Relaxed structures from a DFT study of atomic I adsorbed on Ni/Si-terminated NiSi(111) precovered with 1.9 (Cp) per nm²

They can include metastable forms and reference structures, such as a clean host or a free molecule. Learned potentials proposed many of the starting structures, and made any amorphous part.

A slab (C15H15INi56Si64), relaxed in rev-vdW-DF2 with the first 68 atoms held:
151
Lattice="12.7812 0 0 -2.3901 12.0786 0 0 0 25" pbc="T T F"
Si 12.391 1.375 6
Si 5.402 4.395 6
Si 11.195 7.415 6
Si 4.207 10.434 6
Ni 7.761 0.351 6.214
Ni 0.773 3.371 6.214
Ni 6.566 6.391 6.214
Ni -0.422 9.41 6.214
Si 2.795 2.331 6.349
Si 8.588 5.351 6.349
Si 1.6 8.37 6.349
Si 7.393 11.39 6.349
Si 8.068 2.721 6.425
Si 1.08 5.741 6.425
Si 6.873 8.76 6.425
Si -0.115 11.78 6.425
Ni 10.09 1.681 6.56
Ni 3.102 4.701 6.56
Ni 8.895 7.721 6.56
Ni 1.907 10.74 6.56
Si 5.46 0.657 6.774
Si 11.253 3.677 6.774
Si 4.265 6.697 6.774
Si 10.058 9.716 6.774
Ni 4.741 2.824 7.511
Ni 10.534 5.844 7.511
Ni 3.546 8.863 7.511
Ni 9.339 11.883 7.511
Ni 1.213 1.257 7.78
Ni 7.007 4.277 7.78
Ni 0.018 7.296 7.78
Ni 5.811 10.316 7.78
Si 7.483 0.404 8.517
Si 0.494 3.424 8.517
Si 6.288 6.443 8.517
Si -0.701 9.463 8.517
Ni 8.646 2.4 8.731
Ni 1.658 5.42 8.731
Ni 7.451 8.439 8.731
Ni 0.463 11.459 8.731
Si 10.668 1.36 8.866
Si 3.16 1.75 8.942
Si 3.68 4.379 8.866
Si 8.953 4.77 8.942
Si 9.473 7.399 8.866
Si 1.965 7.789 8.942
Si 2.485 10.419 8.866
Si 7.758 10.809 8.942
Ni 5.182 0.71 9.077
Ni 10.975 3.73 9.077
Ni 3.987 6.749 9.077
Ni 9.78 9.769 9.077
Si 6.345 2.706 9.291
Si -0.643 5.725 9.291
Si 5.15 8.745 9.291
Si -1.838 11.765 9.291
Ni -0.167 1.853 10.028
Ni 5.627 4.873 10.028
Ni -1.362 7.892 10.028
Ni 4.432 10.912 10.028
Ni 9.087 0.286 10.296
Ni 2.099 3.305 10.296
Ni 7.892 6.325 10.296
Ni 0.903 9.345 10.296
Si 8.368 2.453 11.033
Si 1.38 5.472 11.033
Si 7.173 8.492 11.033
Si 0.185 11.512 11.033
Ni 3.734 1.453 11.248
Ni 9.534 4.473 11.271
Ni 2.538 7.494 11.277
Ni 8.334 10.514 11.263
Si 5.762 0.411 11.377
Si 11.05 0.761 11.423
Si 11.542 3.399 11.386
Si 4.576 6.413 11.409
Si 9.854 6.802 11.426
Si 10.333 9.436 11.389
Si 2.85 9.86 11.394
Si 4.064 3.79 11.492
Ni 6.091 2.745 11.601
Ni -0.902 5.734 11.562
Ni 4.862 8.765 11.552
Ni -2.096 11.78 11.566
Si 1.465 1.722 11.82
Si 7.245 4.749 11.758
Si 0.247 7.761 11.82
Si 6.061 10.756 11.844
Ni 7.665 0.868 12.612
Ni 0.668 3.906 12.611
Ni 6.508 6.928 12.574
Ni -0.545 9.945 12.611
Ni 9.931 2.308 12.772
Ni 2.971 5.398 12.795
Ni 8.747 8.326 12.793
Ni 1.75 11.431 12.762
Ni 11.611 0.344 13.627
Si 3.453 1.421 13.642
Ni 10.425 6.373 13.627
Si 2.192 7.426 13.649
Ni 3.317 9.465 13.579
Ni 4.646 3.453 13.732
Si 9.195 4.34 13.664
Si 8.023 10.391 13.66
Si 11.822 2.703 13.93
Ni 6.875 4.736 13.931
Si 5.273 8.381 13.923
Si 10.615 8.751 13.937
Si 3.66 11.778 13.918
Ni 1.119 1.718 14.045
Si 4.898 5.852 14.021
Si -1.388 11.563 14.049
Si 6.847 2.515 14.087
Si -0.186 5.514 14.05
Ni -0.099 7.751 14.065
Ni 5.689 10.645 14.088
Si 9.395 0.621 14.189
Si 2.408 3.73 14.199
Si 8.204 6.607 14.207
Si 1.157 9.791 14.192
C 6.228 0.318 15.737
C 12.015 3.349 15.743
C 10.808 9.393 15.748
C 7.193 1.537 15.761
C 0.171 4.591 15.753
C -1.045 10.639 15.758
C 8.626 0.927 15.918
C 1.619 4.029 15.923
C 0.406 10.08 15.928
C 0.108 2.203 16.184
C -1.1 8.25 16.196
C 4.673 11.226 16.193
H 5.283 0.472 16.278
C 1.423 2.578 16.282
H 11.077 3.478 16.303
C 0.214 8.627 16.29
H 9.866 9.507 16.301
C 5.999 11.561 16.286
H 12.489 1.229 16.47
H 11.271 7.284 16.494
H 4.25 10.265 16.485
H 9.265 1.483 16.62
H 6.973 2.208 16.609
H 2.246 4.6 16.623
H -0.072 5.263 16.595
H 1.028 10.654 16.631
H -1.291 11.312 16.599
H 2.228 1.945 16.659
I 7.759 7.056 16.686
H 1.022 7.999 16.67
H 6.78 10.903 16.672

A slab (C15H15INi56Si64), relaxed in rev-vdW-DF2 with the first 68 atoms held:
151
Lattice="12.7812 0 0 -2.3901 12.0786 0 0 0 25" pbc="T T F"
Si 12.391 1.375 6
Si 5.402 4.395 6
Si 11.195 7.415 6
Si 4.207 10.434 6
Ni 7.761 0.351 6.214
Ni 0.773 3.371 6.214
Ni 6.566 6.391 6.214
Ni -0.422 9.41 6.214
Si 2.795 2.331 6.349
Si 8.588 5.351 6.349
Si 1.6 8.37 6.349
Si 7.393 11.39 6.349
Si 8.068 2.721 6.425
Si 1.08 5.741 6.425
Si 6.873 8.76 6.425
Si -0.115 11.78 6.425
Ni 10.09 1.681 6.56
Ni 3.102 4.701 6.56
Ni 8.895 7.721 6.56
Ni 1.907 10.74 6.56
Si 5.46 0.657 6.774
Si 11.253 3.677 6.774
Si 4.265 6.697 6.774
Si 10.058 9.716 6.774
Ni 4.741 2.824 7.511
Ni 10.534 5.844 7.511
Ni 3.546 8.863 7.511
Ni 9.339 11.883 7.511
Ni 1.213 1.257 7.78
Ni 7.007 4.277 7.78
Ni 0.018 7.296 7.78
Ni 5.811 10.316 7.78
Si 7.483 0.404 8.517
Si 0.494 3.424 8.517
Si 6.288 6.443 8.517
Si -0.701 9.463 8.517
Ni 8.646 2.4 8.731
Ni 1.658 5.42 8.731
Ni 7.451 8.439 8.731
Ni 0.463 11.459 8.731
Si 10.668 1.36 8.866
Si 3.16 1.75 8.942
Si 3.68 4.379 8.866
Si 8.953 4.77 8.942
Si 9.473 7.399 8.866
Si 1.965 7.789 8.942
Si 2.485 10.419 8.866
Si 7.758 10.809 8.942
Ni 5.182 0.71 9.077
Ni 10.975 3.73 9.077
Ni 3.987 6.749 9.077
Ni 9.78 9.769 9.077
Si 6.345 2.706 9.291
Si -0.643 5.725 9.291
Si 5.15 8.745 9.291
Si -1.838 11.765 9.291
Ni -0.167 1.853 10.028
Ni 5.627 4.873 10.028
Ni -1.362 7.892 10.028
Ni 4.432 10.912 10.028
Ni 9.087 0.286 10.296
Ni 2.099 3.305 10.296
Ni 7.892 6.325 10.296
Ni 0.903 9.345 10.296
Si 8.368 2.453 11.033
Si 1.38 5.472 11.033
Si 7.173 8.492 11.033
Si 0.185 11.512 11.033
Ni 3.731 1.447 11.251
Ni 9.53 4.473 11.273
Ni 2.555 7.493 11.273
Ni 8.331 10.511 11.265
Si 5.746 0.396 11.39
Si 11.047 0.764 11.415
Si 11.54 3.404 11.383
Si 4.582 6.409 11.412
Si 9.85 6.806 11.447
Si 10.324 9.422 11.417
Si 2.847 9.858 11.409
Si 4.064 3.785 11.492
Ni 6.089 2.738 11.599
Ni -0.901 5.741 11.568
Ni 4.861 8.765 11.555
Ni -2.101 11.774 11.566
Si 0.271 7.751 11.735
Si 1.461 1.723 11.815
Si 7.24 4.749 11.758
Si 6.061 10.754 11.848
Ni 7.657 0.863 12.61
Ni 0.661 3.906 12.613
Ni 6.51 6.929 12.577
Ni -0.552 9.937 12.594
Ni 9.927 2.311 12.767
Ni 2.972 5.391 12.794
Ni 8.757 8.34 12.82
Ni 1.726 11.398 12.794
Ni 11.596 0.359 13.611
Si 3.443 1.412 13.641
Ni 3.292 9.447 13.596
Ni 4.643 3.445 13.731
Si 9.189 4.339 13.665
Ni 10.418 6.364 13.656
Si 2.164 7.404 13.655
Si 8.021 10.397 13.664
Si 11.81 2.713 13.934
Ni 6.874 4.734 13.932
Ni -0.127 7.7 13.887
Si 5.262 8.378 13.922
Si 3.646 11.764 13.921
Ni 1.109 1.732 14.035
Si 4.895 5.848 14.017
Si 10.626 8.703 14.044
Si -1.396 11.581 13.99
Si 6.841 2.511 14.085
Si -0.206 5.495 14.073
Ni 5.68 10.641 14.093
Si 9.387 0.621 14.183
Si 2.405 3.73 14.201
Si 8.2 6.613 14.217
Si 1.097 9.711 14.224
C 6.223 0.315 15.736
C -1.085 10.733 15.72
C 7.189 1.533 15.758
C 12.012 3.343 15.753
C 0.172 4.583 15.768
C 10.77 9.491 15.828
C 8.621 0.923 15.913
C 1.62 4.016 15.929
C 0.354 10.173 15.956
C 0.104 2.191 16.176
H 9.777 9.712 16.246
C 4.669 11.221 16.186
H 5.281 0.469 16.282
C 1.421 2.561 16.272
H 11.078 3.469 16.32
C 5.996 11.555 16.277
H 12.482 1.217 16.457
H 4.244 10.263 16.486
H 1.008 10.885 16.484
H -1.324 11.457 16.521
H 9.26 1.477 16.618
H 2.225 1.923 16.643
H 6.969 2.205 16.605
H 2.248 4.579 16.635
H -0.068 5.261 16.605
C -1.193 8.508 16.613
I 7.727 7.052 16.687
C 0.101 8.885 16.69
H 6.777 10.898 16.665
H 11.171 7.578 17.003
H 0.899 8.304 17.159

A slab (C15H15INi56Si64), relaxed in rev-vdW-DF2 with the first 68 atoms held:
151
Lattice="12.7812 0 0 -2.3901 12.0786 0 0 0 25" pbc="T T F"
Si 12.391 1.375 6
Si 5.402 4.395 6
Si 11.195 7.415 6
Si 4.207 10.434 6
Ni 7.761 0.351 6.214
Ni 0.773 3.371 6.214
Ni 6.566 6.391 6.214
Ni -0.422 9.41 6.214
Si 2.795 2.331 6.349
Si 8.588 5.351 6.349
Si 1.6 8.37 6.349
Si 7.393 11.39 6.349
Si 8.068 2.721 6.425
Si 1.08 5.741 6.425
Si 6.873 8.76 6.425
Si -0.115 11.78 6.425
Ni 10.09 1.681 6.56
Ni 3.102 4.701 6.56
Ni 8.895 7.721 6.56
Ni 1.907 10.74 6.56
Si 5.46 0.657 6.774
Si 11.253 3.677 6.774
Si 4.265 6.697 6.774
Si 10.058 9.716 6.774
Ni 4.741 2.824 7.511
Ni 10.534 5.844 7.511
Ni 3.546 8.863 7.511
Ni 9.339 11.883 7.511
Ni 1.213 1.257 7.78
Ni 7.007 4.277 7.78
Ni 0.018 7.296 7.78
Ni 5.811 10.316 7.78
Si 7.483 0.404 8.517
Si 0.494 3.424 8.517
Si 6.288 6.443 8.517
Si -0.701 9.463 8.517
Ni 8.646 2.4 8.731
Ni 1.658 5.42 8.731
Ni 7.451 8.439 8.731
Ni 0.463 11.459 8.731
Si 10.668 1.36 8.866
Si 3.16 1.75 8.942
Si 3.68 4.379 8.866
Si 8.953 4.77 8.942
Si 9.473 7.399 8.866
Si 1.965 7.789 8.942
Si 2.485 10.419 8.866
Si 7.758 10.809 8.942
Ni 5.182 0.71 9.077
Ni 10.975 3.73 9.077
Ni 3.987 6.749 9.077
Ni 9.78 9.769 9.077
Si 6.345 2.706 9.291
Si -0.643 5.725 9.291
Si 5.15 8.745 9.291
Si -1.838 11.765 9.291
Ni -0.167 1.853 10.028
Ni 5.627 4.873 10.028
Ni -1.362 7.892 10.028
Ni 4.432 10.912 10.028
Ni 9.087 0.286 10.296
Ni 2.099 3.305 10.296
Ni 7.892 6.325 10.296
Ni 0.903 9.345 10.296
Si 8.368 2.453 11.033
Si 1.38 5.472 11.033
Si 7.173 8.492 11.033
Si 0.185 11.512 11.033
Ni 3.731 1.452 11.24
Ni 9.515 4.449 11.243
Ni 8.359 10.515 11.246
Si 4.564 6.437 11.34
Ni 2.521 7.497 11.262
Si 5.764 0.425 11.388
Si 11.039 0.769 11.442
Si 11.514 3.388 11.395
Si 9.851 6.788 11.441
Si 10.349 9.437 11.38
Si 2.843 9.873 11.425
Si 4.075 3.786 11.517
Ni -0.908 5.733 11.562
Ni 4.862 8.781 11.58
Ni -2.099 11.784 11.56
Ni 6.118 2.755 11.694
Si 6.093 10.736 11.729
Si 1.462 1.724 11.822
Si 7.229 4.777 11.787
Si 0.235 7.766 11.823
Ni 7.717 0.803 12.554
Ni 0.638 3.91 12.612
Ni 6.503 6.935 12.564
Ni -0.542 9.959 12.622
Ni 2.951 5.439 12.789
Ni 8.757 8.309 12.792
Ni 1.777 11.474 12.793
Ni 9.864 2.262 12.861
Ni 11.617 0.334 13.629
Si 3.415 1.441 13.63
Si 9.284 4.382 13.63
Si 2.197 7.485 13.638
Ni 3.317 9.532 13.637
Si 8.054 10.35 13.643
Ni 10.442 6.408 13.672
Ni 4.565 3.522 13.76
Si 7.402 2.585 13.937
Si 11.799 2.699 13.938
Si 4.853 5.966 13.895
Si 10.624 8.777 13.934
Ni 5.692 10.595 13.886
Ni 1.096 1.724 14.049
Ni 6.856 4.771 13.992
Si 5.221 8.391 13.98
Si 3.726 11.827 13.972
Si -0.199 5.523 14.059
Ni -0.085 7.767 14.076
Si -1.389 11.571 14.059
Si 9.413 0.438 14.235
Si 2.352 3.757 14.181
Si 8.226 6.604 14.214
Si 1.154 9.835 14.209
C 6.279 0.596 15.73
C 7.377 1.694 15.666
C 12.002 3.345 15.751
C 0.147 4.595 15.76
C 10.811 9.396 15.754
C -1.054 10.652 15.774
C 1.597 4.043 15.92
C 0.401 10.106 15.945
C 8.704 0.939 15.962
H 5.311 0.976 16.093
C 0.105 2.205 16.187
C -1.086 8.26 16.202
C 1.418 2.59 16.277
H 11.066 3.466 16.316
I 5.454 4.684 16.282
C 0.224 8.651 16.303
H 9.863 9.502 16.302
H 12.494 1.23 16.48
H 9.432 1.558 16.513
H 7.201 2.444 16.456
H 11.301 7.286 16.495
H 2.229 4.618 16.611
H -0.096 5.265 16.603
H 1.019 10.685 16.648
H -1.309 11.32 16.615
C 4.525 11.604 16.571
H 2.232 1.966 16.651
H 1.037 8.028 16.682
C 5.857 11.785 16.689
H 3.979 10.734 16.942
H 6.543 11.096 17.184
